Relaxed crystal structures

Si2H(OH) (Cm), relaxed in r2SCAN+rVV10:
{"group": "Cm", "cell": {"a": 6.677, "b": 3.866, "c": 5.725, "beta": 91.51}, "sites": [["Si", "2a", 0, 0, 0.3], ["H", "2a", 0.0002, 0, 0.0391], ["Si", "2a", 0.3354, 0, 0.4296], ["O", "2a", 0.3239, 0, 0.7205], ["H", "2a", 0.4503, 0, 0.8058]]}

Si2H2Te (P21/m), relaxed in r2SCAN+rVV10:
{"group": "P2_1/m", "cell": {"a": 4.982, "b": 3.853, "c": 10.932, "beta": 97.46}, "sites": [["Si", "2e", 0.0877, 0.25, 0.0516], ["H", "2e", 0.3876, 0.25, 0.0543], ["Si", "2e", 1.0069, 0.25, 0.2573], ["H", "2e", 0.7131, 0.25, 0.2695], ["Te", "2e", 0.2452, 0.75, 0.374]]}

Si2H2Te (Cmcm), relaxed in r2SCAN+rVV10:
{"group": "Cmcm", "cell": {"a": 8.459, "b": 12.27, "c": 3.999}, "sites": [["Te", "4c", 0, 0.1871, 0.25], ["Si", "8g", 0.2232, 0.0517, 0.25], ["H", "8g", 0.3646, 0.1246, 0.25]]}

Si2H(OH) (Pmmn), relaxed in r2SCAN+rVV10:
{"group": "Pmmn", "origin": 2, "cell": {"a": 8.371, "b": 3.927, "c": 4.67}, "sites": [["Si", "4f", 0.0673, 0.25, 0.0716], ["H", "4f", 0.081, 0.25, 0.3906], ["O", "2a", 0.25, 0.25, 0.9359]]}

TlSiH2Cl (P21/m), relaxed in r2SCAN+rVV10:
{"group": "P2_1/m", "cell": {"a": 4.719, "b": 3.958, "c": 11.709, "beta": 100.77}, "sites": [["Tl", "2e", 0.3183, 0.25, 0.1493], ["Cl", "2e", 0.7987, 0.75, 0.1049], ["Si", "2e", 1.0394, 0.25, 0.4506], ["H", "2e", 0.3435, 0.25, 0.4318], ["H", "2e", 0.8493, 0.25, 0.3337]]}

InSiH2Cl (P21/m), relaxed in r2SCAN+rVV10:
{"group": "P2_1/m", "cell": {"a": 4.646, "b": 3.899, "c": 11.974, "beta": 100.26}, "sites": [["In", "2e", 0.3185, 0.25, 0.1468], ["Cl", "2e", 0.791, 0.75, 0.09], ["Si", "2e", 0.0427, 0.25, 0.4512], ["H", "2e", 0.3519, 0.25, 0.4332], ["H", "2e", 0.8506, 0.25, 0.3371]]}

TlSiH2Br (P21/m), relaxed in r2SCAN+rVV10:
{"group": "P2_1/m", "cell": {"a": 4.963, "b": 4.013, "c": 11.766, "beta": 102.15}, "sites": [["Tl", "2e", 0.3264, 0.25, 0.1564], ["Br", "2e", 0.8051, 0.75, 0.1105], ["Si", "2e", 0.0375, 0.25, 0.4521], ["H", "2e", 0.3285, 0.25, 0.4364], ["H", "2e", 0.8567, 0.25, 0.3337]]}

Cd(OH)2 (Cm), relaxed in r2SCAN+rVV10:
{"group": "Im", "cell": {"a": 5.664, "b": 10.166, "c": 3.406, "beta": 91.74}, "sites": [["Cd", "4b", 0, 0.1535, 0], ["O", "2a", 0.3146, 0, 0.0675], ["O", "2a", 0.888, 0, 0.5086], ["O", "4b", 0.1165, 0.2821, 0.5038], ["H", "2a", 0.3257, 0, 0.352], ["H", "2a", 0.7174, 0, 0.4995], ["H", "4b", 0.0168, 0.3612, 0.5078]]}

LiI·H2O (Pmma), relaxed in r2SCAN+rVV10:
{"group": "Pmma", "cell": {"a": 6.272, "b": 4.313, "c": 5.596}, "sites": [["Li", "2a", 0, 0, 0], ["O", "2e", 0.25, 0, 0.234], ["I", "2f", 0.25, 0.5, 0.7431], ["H", "4k", 0.25, 0.1772, 0.343]]}
